Relaxed crystal structures

Hg2CdIn (C222), relaxed in r2SCAN:
{"group": "C222", "cell": {"a": 4.001, "b": 4.799, "c": 10.5}, "sites": [["Hg", "4k", 0.25, 0.25, 0.757], ["Cd", "2a", 0, 0, 0], ["In", "2c", 0.5, 0, 0.5]]}

HgCdO2 (C2/m), relaxed in r2SCAN:
{"group": "C2/m", "cell": {"a": 6.037, "b": 3.472, "c": 6.242, "beta": 99.74}, "sites": [["Cd", "2a", 0, 0, 0], ["Hg", "2d", 0, 0.5, 0.5], ["O", "4i", 0.3664, 0, 0.1877]]}

HgCd4O5 (I4/m), relaxed in r2SCAN:
{"group": "I4/m", "cell": {"a": 7.514, "c": 4.711}, "sites": [["Hg", "2a", 0, 0, 0], ["Cd", "8h", 0.1989, 0.3969, 0], ["O", "2b", 0, 0, 0.5], ["O", "8h", 0.3088, 0.1061, 0]]}

HgCdSb2 (P212121), relaxed in r2SCAN:
{"group": "P2_12_12_1", "cell": {"a": 6.77, "b": 8.178, "c": 8.601}, "sites": [["Cd", "4a", 0.4362, 0.1086, 0.8844], ["Hg", "4a", 0.5321, 0.8553, 0.1754], ["Sb", "4a", 0.1261, 0.0816, 0.1106], ["Sb", "4a", 0.8462, 0.9325, 0.9116]]}

HgCdBi2 (P212121), relaxed in r2SCAN:
{"group": "P2_12_12_1", "cell": {"a": 7.039, "b": 8.372, "c": 8.822}, "sites": [["Cd", "4a", 0.4288, 0.1111, 0.8917], ["Hg", "4a", 0.5249, 0.8518, 0.1931], ["Bi", "4a", 0.1258, 0.0834, 0.1182], ["Bi", "4a", 0.8324, 0.9275, 0.9154]]}

HgCd3Bi4 (P21), relaxed in r2SCAN:
{"group": "P2_1", "cell": {"a": 6.867, "b": 8.537, "c": 8.784, "beta": 89.64}, "sites": [["Cd", "2a", 0.4662, 0.1066, 0.6501], ["Hg", "2a", 0.5595, 0.8618, 0.9173], ["Cd", "2a", 0.9082, 0.3801, 0.8833], ["Cd", "2a", 0.013, 0.615, 0.6139], ["Bi", "2a", 0.1317, 0.0921, 0.8596], ["Bi", "2a", 0.854, 0.9285, 0.6474], ["Bi", "2a", 0.6275, 0.4238, 0.6295], ["Bi", "2a", 0.3422, 0.5821, 0.8433]]}

Hg3CdSb4 (P21), relaxed in r2SCAN:
{"group": "P2_1", "cell": {"a": 6.84, "b": 8.17, "c": 8.557, "beta": 90.27}, "sites": [["Cd", "2a", 0.4422, 0.108, 0.6354], ["Hg", "2a", 0.5507, 0.8503, 0.9272], ["Hg", "2a", 0.9177, 0.3733, 0.8808], ["Hg", "2a", 0.0358, 0.6368, 0.5852], ["Sb", "2a", 0.1259, 0.0783, 0.8558], ["Sb", "2a", 0.8474, 0.928, 0.657], ["Sb", "2a", 0.6271, 0.4179, 0.6403], ["Sb", "2a", 0.3496, 0.5712, 0.8359]]}

Hg3CdSb4 (P-1), no spin, relaxed in r2SCAN:
{"group": "P-1", "cell": {"a": 6.833, "b": 8.213, "c": 8.519, "alpha": 89.78, "beta": 90.25, "gamma": 89.31}, "sites": [["Cd", "2i", 0.4371, 0.1261, 0.8629], ["Hg", "2i", 0.0701, 0.8596, 0.3562], ["Hg", "2i", 0.5648, 0.6367, 0.6491], ["Hg", "2i", 0.9384, 0.3704, 0.1437], ["Sb", "2i", 0.1377, 0.0738, 0.1012], ["Sb", "2i", 0.3608, 0.9267, 0.5985], ["Sb", "2i", 0.8596, 0.5758, 0.4009], ["Sb", "2i", 0.6366, 0.4212, 0.9007]]}

Hg3CdSb4 (Pc), relaxed in r2SCAN:
{"group": "Pc", "cell": {"a": 8.198, "b": 8.524, "c": 6.83, "beta": 89.46}, "sites": [["Cd", "2a", 0.108, 0.6253, 0.455], ["Hg", "2a", 0.6248, 0.3917, 0.553], ["Hg", "2a", 0.8524, 0.9058, 0.5738], ["Hg", "2a", 0.3646, 0.103, 0.43], ["Sb", "2a", 0.0727, 0.8472, 0.1356], ["Sb", "2a", 0.5697, 0.1562, 0.8662], ["Sb", "2a", 0.923, 0.6478, 0.8598], ["Sb", "2a", 0.4139, 0.3547, 0.1412]]}

Hg3CdSb4 (P21), no spin, relaxed in r2SCAN:
{"group": "P2_1", "cell": {"a": 8.566, "b": 6.867, "c": 8.15, "beta": 89.98}, "sites": [["Cd", "2a", 0.886, 0.44, 0.8546], ["Hg", "2a", 0.634, 0.5791, 0.3808], ["Hg", "2a", 0.1792, 0.544, 0.6039], ["Hg", "2a", 0.3269, 0.4609, 0.1039], ["Sb", "2a", 0.1089, 0.1271, 0.8337], ["Sb", "2a", 0.3938, 0.8718, 0.3261], ["Sb", "2a", 0.9107, 0.8515, 0.6804], ["Sb", "2a", 0.5865, 0.1564, 0.1779]]}
